Relaxed structures from a DFT study of an SnS-type monolayer of GeSe; at +4% biaxial strain

They can include metastable forms, forms that only their symmetry keeps from distorting, and reference structures, such as a clean host or a free molecule. Many lattices were held, and may come from another functional.

A free-standing sheet (2 Ge and 2 Se atoms), relaxed in r2SCAN+rVV10:
4
Lattice="4.8004 0 0 0 3.9232 0 0 0 17" pbc="T T F"
Se 0.218 0 7.223
Ge 2.618 1.962 7.375
Ge 0.218 0 9.625
Se 2.618 1.962 9.777

A free-standing sheet (2 Ge and 2 Se atoms), relaxed in r2SCAN+rVV10:
4
Lattice="4.8004 0 0 0 3.9232 0 0 0 17" pbc="T T F"
Ge 2.968 1.962 7.186
Se 4.67 0 7.354
Se 2.27 1.962 9.605
Ge 0.566 3.922 9.773

A free-standing sheet (2 Ge and 2 Se atoms), relaxed in r2SCAN+rVV10:
4
Lattice="4.8004 0 0 0 3.9232 0 0 0 17" pbc="T T F"
Ge 2.086 1.962 7.19
Se 0.351 0 7.306
Se 2.485 1.962 9.694
Ge 0.751 0 9.81

A free-standing sheet (2 Ge and 2 Se atoms), relaxed in r2SCAN+rVV10:
4
Lattice="4.8004 0 0 0 3.9232 0 0 0 17" pbc="T T F"
Ge 2.618 2.194 7.337
Se 0.218 3.691 7.285
Ge 0.218 0.232 9.663
Se 2.618 1.729 9.715

A free-standing sheet (2 Ge and 2 Se atoms), relaxed in r2SCAN+rVV10 while held at one point of the path of reversal:
4
Lattice="4.8004 0 0 0 3.9232 0 0 0 17" pbc="T T F"
Ge 2.081 1.961 7.165
Se 0.348 0 7.289
Se 2.489 1.962 9.67
Ge 0.755 0 9.793

A free-standing sheet (2 Ge and 2 Se atoms), relaxed in r2SCAN:
4
Lattice="4.943 0 0 0 3.9031 0 0 0 17" pbc="T T F"
Se 0.225 0 7.221
Ge 2.696 1.952 7.395
Ge 0.225 0 9.605
Se 2.696 1.952 9.779

A free-standing sheet (2 Ge and 2 Se atoms), relaxed in r2SCAN:
4
Lattice="4.943 0 0 0 3.9031 0 0 0 17" pbc="T T F"
Ge 3.083 1.952 7.175
Se 4.781 0 7.378
Se 2.309 1.952 9.58
Ge 0.611 0 9.783

A free-standing sheet (2 Ge and 2 Se atoms), relaxed in r2SCAN:
4
Lattice="4.943 0 0 0 3.9031 0 0 0 17" pbc="T T F"
Ge 2.105 1.952 7.169
Se 0.378 0 7.323
Se 2.543 1.952 9.677
Ge 0.816 0 9.831

A free-standing sheet (2 Ge and 2 Se atoms), relaxed in r2SCAN:
4
Lattice="4.943 0 0 0 3.9031 0 0 0 17" pbc="T T F"
Se 0.225 3.64 7.294
Ge 2.696 2.214 7.358
Ge 0.225 0.263 9.642
Se 2.696 1.689 9.706

A free-standing sheet (2 Ge and 2 Se atoms), relaxed in r2SCAN while held at one point of the path of reversal:
4
Lattice="4.943 0 0 0 3.9031 0 0 0 17" pbc="T T F"
Ge 2.111 1.951 7.155
Se 0.383 0 7.295
Se 2.538 1.951 9.664
Ge 0.81 0.001 9.804

A free-standing sheet (2 Ge and 2 Se atoms), relaxed in PBEsol:
4
Lattice="4.2334 0 0 0 4.101 0 0 0 17" pbc="T T F"
Se 0.192 0 7.188
Ge 2.309 2.051 7.352
Ge 0.192 0 9.648
Se 2.309 2.051 9.812

A free-standing sheet (2 Ge and 2 Se atoms), relaxed in PBEsol:
4
Lattice="4.2334 0 0 0 4.101 0 0 0 17" pbc="T T F"
Se 0.002 0.001 7.246
Ge 2.499 2.049 7.332
Ge 0.383 0 9.71
Se 2.119 2.051 9.795

A free-standing sheet (2 Ge and 2 Se atoms), relaxed in PBEsol:
4
Lattice="4.2334 0 0 0 4.101 0 0 0 17" pbc="T T F"
Se 0.247 0 7.195
Ge 2.08 2.051 7.324
Ge 0.422 0 9.676
Se 2.255 2.051 9.805

A free-standing sheet (2 Ge and 2 Se atoms), relaxed in PBEsol:
4
Lattice="4.2334 0 0 0 4.101 0 0 0 17" pbc="T T F"
Se 0.192 3.937 7.215
Ge 2.309 2.215 7.326
Ge 0.192 0.164 9.674
Se 2.309 1.886 9.785

A free-standing sheet (2 Ge and 2 Se atoms), relaxed in PBEsol while held at one point of the path of reversal:
4
Lattice="4.2334 0 0 0 4.101 0 0 0 17" pbc="T T F"
Se 0.192 3.936 7.236
Ge 2.31 2.216 7.346
Ge 0.192 0.164 9.696
Se 2.309 1.886 9.805

A free-standing sheet (2 Ge and 2 Se atoms), relaxed in LDA:
4
Lattice="4.1869 0 0 0 4.0691 0 0 0 17" pbc="T T F"
Se 0.19 0 7.2
Ge 2.284 2.035 7.351
Ge 0.19 0 9.649
Se 2.284 2.035 9.8

A free-standing sheet (2 Ge and 2 Se atoms), relaxed in LDA:
4
Lattice="4.1869 0 0 0 4.0691 0 0 0 17" pbc="T T F"
Se 0.008 0.002 7.254
Ge 2.466 2.032 7.335
Ge 0.373 0 9.707
Se 2.101 2.035 9.788

A free-standing sheet (2 Ge and 2 Se atoms), relaxed in LDA:
4
Lattice="4.1869 0 0 0 4.0691 0 0 0 17" pbc="T T F"
Se 0.229 0 7.205
Ge 2.089 2.035 7.331
Ge 0.385 0 9.669
Se 2.245 2.035 9.795

A free-standing sheet (2 Ge and 2 Se atoms), relaxed in LDA:
4
Lattice="4.1869 0 0 0 4.0691 0 0 0 17" pbc="T T F"
Se 0.19 3.91 7.224
Ge 2.284 2.194 7.326
Ge 0.19 0.159 9.674
Se 2.284 1.875 9.776

A free-standing sheet (2 Ge and 2 Se atoms), relaxed in LDA while held at one point of the path of reversal:
4
Lattice="4.1869 0 0 0 4.0691 0 0 0 17" pbc="T T F"
Se 0.19 3.909 7.245
Ge 2.284 2.194 7.347
Ge 0.19 0.159 9.695
Se 2.284 1.876 9.796
